Relaxed surfaces of PtZn2Li (F-43m)

Miller indices refer to the conventional cell with roughly a = 6.0 Å. A slab's termination, or an adsorbate's site, needn't be the most stable one. Unless it was free, the lattice is the bulk crystal's, which may come from another functional.

A (111) slab (10 Li, 10 Pt and 20 Zn atoms), relaxed in r2SCAN+rVV10 with the first 22 atoms held:
40
Lattice="4.221 0 0 0 7.311 0 0 0 31.4522" pbc="T T F"
Zn 0 0 11.418
Zn 2.111 3.656 11.418
Pt 0 2.437 12.28
Pt 2.111 6.093 12.28
Li 2.111 1.219 13.141
Li 0 4.874 13.141
Zn 0 0 14.003
Zn 2.111 3.656 14.003
Zn 0 2.437 14.865
Zn 2.111 6.093 14.865
Pt 2.111 1.219 15.726
Pt 0 4.874 15.726
Li 0 0 16.588
Li 2.111 3.656 16.588
Zn 0 2.437 17.449
Zn 2.111 6.093 17.449
Zn 2.111 1.219 18.311
Zn 0 4.874 18.311
Pt 0 0 19.173
Pt 2.111 3.656 19.173
Li 0 2.437 20.034
Li 2.111 6.093 20.034
Zn 0 2.176 7.505
Zn 2.111 0.719 7.803
Zn 0 4.725 8.118
Pt 2.111 3.219 8.663
Pt 0 7.197 8.888
Li 2.111 5.784 9.377
Li 0 2.465 9.889
Zn 2.111 1.088 10.474
Zn 0 4.951 10.69
Zn 0 4.749 20.875
Zn 2.111 1.48 21.155
Zn 0 7.263 21.591
Zn 2.111 4.031 22.147
Pt 0 2.528 22.493
Pt 2.111 6.558 22.847
Li 0 4.914 23.72
Zn 0 0.33 23.976
Li 2.111 1.983 24

A (111) slab (5 Li, 5 Pt and 10 Zn atoms), relaxed in r2SCAN+rVV10 with the first 10 atoms held:
20
Lattice="4.221 0 0 -2.1105 3.6555 0 0 0 30.5906" pbc="T T F"
Zn 0 0 11.418
Pt 0 2.437 12.28
Li 2.111 1.219 13.141
Zn 0 0 14.003
Zn 0 2.437 14.865
Pt 2.111 1.219 15.726
Li 0 0 16.588
Zn 0 2.437 17.449
Zn 2.111 1.219 18.311
Pt 0 0 19.173
Zn 0 2.437 7.48
Zn 2.111 1.219 8.003
Pt 0 0 8.705
Li 0 2.437 9.841
Zn 2.111 1.219 10.611
Li 0 2.437 19.914
Zn 2.111 1.219 20.903
Zn 0 0 21.899
Pt 0 2.437 22.327
Li 2.111 1.219 23.567

A (110) slab (7 Li, 7 Pt and 14 Zn atoms), relaxed in r2SCAN+rVV10 with the first 12 atoms held:
28
Lattice="4.221 0 0 0 5.9694 0 0 0 26.8831" pbc="T T F"
Pt 0 0 11.331
Zn 2.111 1.492 11.331
Zn 0 2.985 11.331
Li 2.111 4.477 11.331
Zn 2.111 0 13.442
Li 0 1.492 13.442
Pt 2.111 2.985 13.442
Zn 0 4.477 13.442
Pt 0 0 15.552
Zn 2.111 1.492 15.552
Zn 0 2.985 15.552
Li 2.111 4.477 15.552
Li 2.111 4.594 6.656
Zn 2.111 1.466 6.933
Pt 0 0.146 7.337
Zn 0 2.846 7.308
Pt 2.111 2.979 9.115
Zn 2.111 5.947 9.13
Zn 0 4.467 9.253
Li 0 1.483 9.381
Li 0 1.483 17.502
Zn 0 4.467 17.63
Pt 2.111 2.979 17.768
Zn 2.111 5.947 17.753
Pt 0 0.146 19.546
Zn 0 2.846 19.575
Zn 2.111 1.466 19.95
Li 2.111 4.594 20.227

A (331) slab (8 Li, 8 Pt and 16 Zn atoms), relaxed in r2SCAN+rVV10 with the first 12 atoms held:
32
Lattice="4.221 0 0 2.1105 9.1995 0 0 0 24.8335" pbc="T T F"
Pt 4.221 6.779 10.534
Li 2.111 5.326 10.876
Zn 4.221 3.873 11.218
Zn 2.111 2.421 11.561
Pt 4.221 0.968 11.903
Li 4.221 8.715 12.246
Zn 2.111 7.263 12.588
Zn 4.221 5.81 12.93
Pt 2.111 4.358 13.273
Li 4.221 2.905 13.615
Zn 2.111 1.453 13.957
Zn 0 0 14.3
Zn 2.142 1.323 7.39
Zn 4.253 2.73 7.481
Li 4.254 7.756 7.474
Pt 0.031 0.075 8
Zn 2.15 6.416 8.556
Zn 4.252 4.928 8.76
Pt 2.138 3.439 9.018
Li 4.233 1.94 9.696
Zn 2.116 0.386 9.808
Zn 2.11 8.231 10.283
Pt 4.218 7.798 14.694
Li 2.101 6.304 14.832
Zn 4.198 4.835 15.368
Zn 2.085 3.34 15.837
Pt 4.194 1.929 15.884
Zn 2.073 8.201 16.589
Li 2.081 0.697 16.821
Pt 2.076 5.534 17.076
Zn 4.185 6.867 17.164
Li 4.19 3.889 17.847

A (100) slab (10 Li, 10 Pt and 20 Zn atoms), relaxed in r2SCAN+rVV10 with the first 20 atoms held:
40
Lattice="4.221 0 0 0 8.442 0 0 0 29.1436" pbc="T T F"
Zn 0 0 11.587
Pt 2.111 2.111 11.587
Zn 0 4.221 11.587
Pt 2.111 6.332 11.587
Li 2.111 0 13.079
Zn 0 2.111 13.079
Li 2.111 4.221 13.079
Zn 0 6.332 13.079
Pt 0 0 14.572
Zn 2.111 2.111 14.572
Pt 0 4.221 14.572
Zn 2.111 6.332 14.572
Zn 2.111 0 16.064
Li 0 2.111 16.064
Zn 2.111 4.221 16.064
Li 0 6.332 16.064
Zn 0 0 17.556
Pt 2.111 2.111 17.556
Zn 0 4.221 17.556
Pt 2.111 6.332 17.556
Li 2.111 8.141 7.074
Zn 0 6.441 7.484
Zn 2.111 5.065 7.597
Zn 2.111 2.137 8.501
Pt 0 3.982 8.547
Pt 0 0.321 8.556
Li 0 6.334 9.969
Zn 2.111 8.343 9.966
Zn 2.111 4.255 10.086
Li 0 2.14 10.195
Li 2.111 0.052 19.05
Zn 0 6.334 18.971
Li 2.111 4.167 19.054
Zn 0 2.114 19.302
Pt 0 4.438 20.581
Pt 0 8.236 20.574
Zn 2.111 6.336 20.665
Zn 2.111 0.805 21.468
Zn 2.111 3.44 21.486
Li 0 2.116 22.266

A (211) slab (9 Li, 9 Pt and 18 Zn atoms), relaxed in r2SCAN+rVV10 with the first 12 atoms held:
36
Lattice="4.221 0 0 0 10.3393 0 0 0 23.968" pbc="T T F"
Pt 2.111 0 10.766
Li 2.111 2.585 10.766
Zn 2.111 5.17 10.766
Zn 2.111 7.755 10.766
Zn 0 1.723 11.984
Zn 0 4.308 11.984
Pt 0 6.893 11.984
Li 0 9.478 11.984
Zn 2.111 0.862 13.203
Pt 2.111 3.446 13.203
Li 2.111 6.031 13.203
Zn 2.111 8.616 13.203
Li 0 2.345 6.875
Zn 0 7.59 7.334
Zn 0 5.076 7.404
Pt 0 10.126 7.48
Zn 2.111 1.122 8.097
Zn 2.111 3.733 8.119
Li 2.111 8.885 8.121
Pt 2.111 6.323 8.254
Zn 0 1.116 9.611
Pt 0 3.644 9.553
Li 0 6.243 9.659
Zn 0 8.88 9.713
Li 0 2.367 14.326
Pt 0 10.149 14.309
Zn 0 4.902 14.39
Zn 0 7.498 14.386
Zn 2.111 2.49 15.738
Pt 2.111 7.513 15.775
Li 2.111 10.089 15.806
Zn 2.111 5.041 16.105
Zn 0 1.125 16.588
Pt 0 3.639 16.552
Zn 0 8.832 16.591
Li 0 6.283 17.21

A (111) slab (3 Li, 3 Pt and 6 Zn atoms), relaxed in RPBE with the first 4 atoms held:
12
Lattice="4.3399 0 0 -2.17 3.7585 0 0 0 23.9647" pbc="T T F"
Zn 2.17 1.253 10.654
Zn 0 0 11.539
Pt 0 2.506 12.425
Li 2.17 1.253 13.311
Zn 0 2.506 7.456
Zn 2.17 1.253 7.986
Pt 0 0 8.721
Li 0 2.506 9.915
Zn 0 0 14.238
Zn 0 2.506 15.334
Pt 2.17 1.253 15.768
Li 0 0 16.929

A (111) slab with H added as an adsorbate (1 H, 9 Li, 9 Pt and 18 Zn atoms), relaxed in RPBE with the first 24 atoms held:
37
Lattice="0 7.5169 0 -6.5099 3.7585 0 0 0 23.9647" pbc="T T F"
Zn -4.34 2.506 6.206
Zn 0 2.506 6.206
Zn -2.17 6.264 6.206
Zn -2.17 1.253 6.736
Zn -4.34 5.011 6.736
Zn 0 5.011 6.736
Pt 0 0 7.471
Pt -2.17 3.758 7.471
Pt -4.34 7.517 7.471
Li -4.34 2.506 8.665
Li 0 2.506 8.665
Li -2.17 6.264 8.665
Zn -2.17 1.253 9.404
Zn -4.34 5.011 9.404
Zn 0 5.011 9.404
Zn 0 0 10.289
Zn -2.17 3.758 10.289
Zn -4.34 7.517 10.289
Pt -4.34 2.506 11.175
Pt 0 2.506 11.175
Pt -2.17 6.264 11.175
Li -2.17 1.253 12.061
Li -4.34 5.011 12.061
Li 0 5.011 12.061
Zn -2.198 3.762 12.956
Zn -4.312 7.52 12.956
Zn 0 7.454 12.99
Zn -4.343 2.524 14.044
Zn 0 2.536 13.958
Zn -2.167 6.283 14.044
Pt -2.168 1.282 14.51
Pt -4.342 5.041 14.51
Pt 0 5.077 14.678
Li 0 0.065 15.696
Li -2.115 3.779 15.695
Li -4.395 7.538 15.695
H 0 4.381 16.174

A (111) slab with H added as an adsorbate (1 H, 9 Li, 9 Pt and 18 Zn atoms), relaxed in RPBE with the first 24 atoms held:
37
Lattice="0 7.5169 0 -6.5099 3.7585 0 0 0 23.9647" pbc="T T F"
Li 0 0 5.786
Li -2.17 3.758 5.786
Li -4.34 7.517 5.786
Pt -2.17 1.253 6.946
Pt -4.34 5.011 6.946
Pt 0 5.011 6.946
Zn -4.34 2.506 7.38
Zn 0 2.506 7.38
Zn -2.17 6.264 7.38
Zn 0 0 8.477
Zn -2.17 3.758 8.477
Zn -4.34 7.517 8.477
Li -2.17 1.253 9.404
Li -4.34 5.011 9.404
Li 0 5.011 9.404
Pt -4.34 2.506 10.289
Pt 0 2.506 10.289
Pt -2.17 6.264 10.289
Zn 0 0 11.175
Zn -2.17 3.758 11.175
Zn -4.34 7.517 11.175
Zn -2.17 1.253 12.061
Zn -4.34 5.011 12.061
Zn 0 5.011 12.061
Li 0 2.428 12.89
Li -4.407 2.545 12.89
Li -2.102 6.303 12.89
Pt -2.17 3.758 13.964
Pt -4.34 7.517 13.964
Zn -2.153 1.243 14.676
Zn -4.356 5.002 14.676
Zn 0 5.03 14.676
Pt 0 0 15.315
Zn -4.271 2.466 15.407
Zn 0 2.586 15.407
Zn -2.239 6.224 15.407
H 0 0 16.895
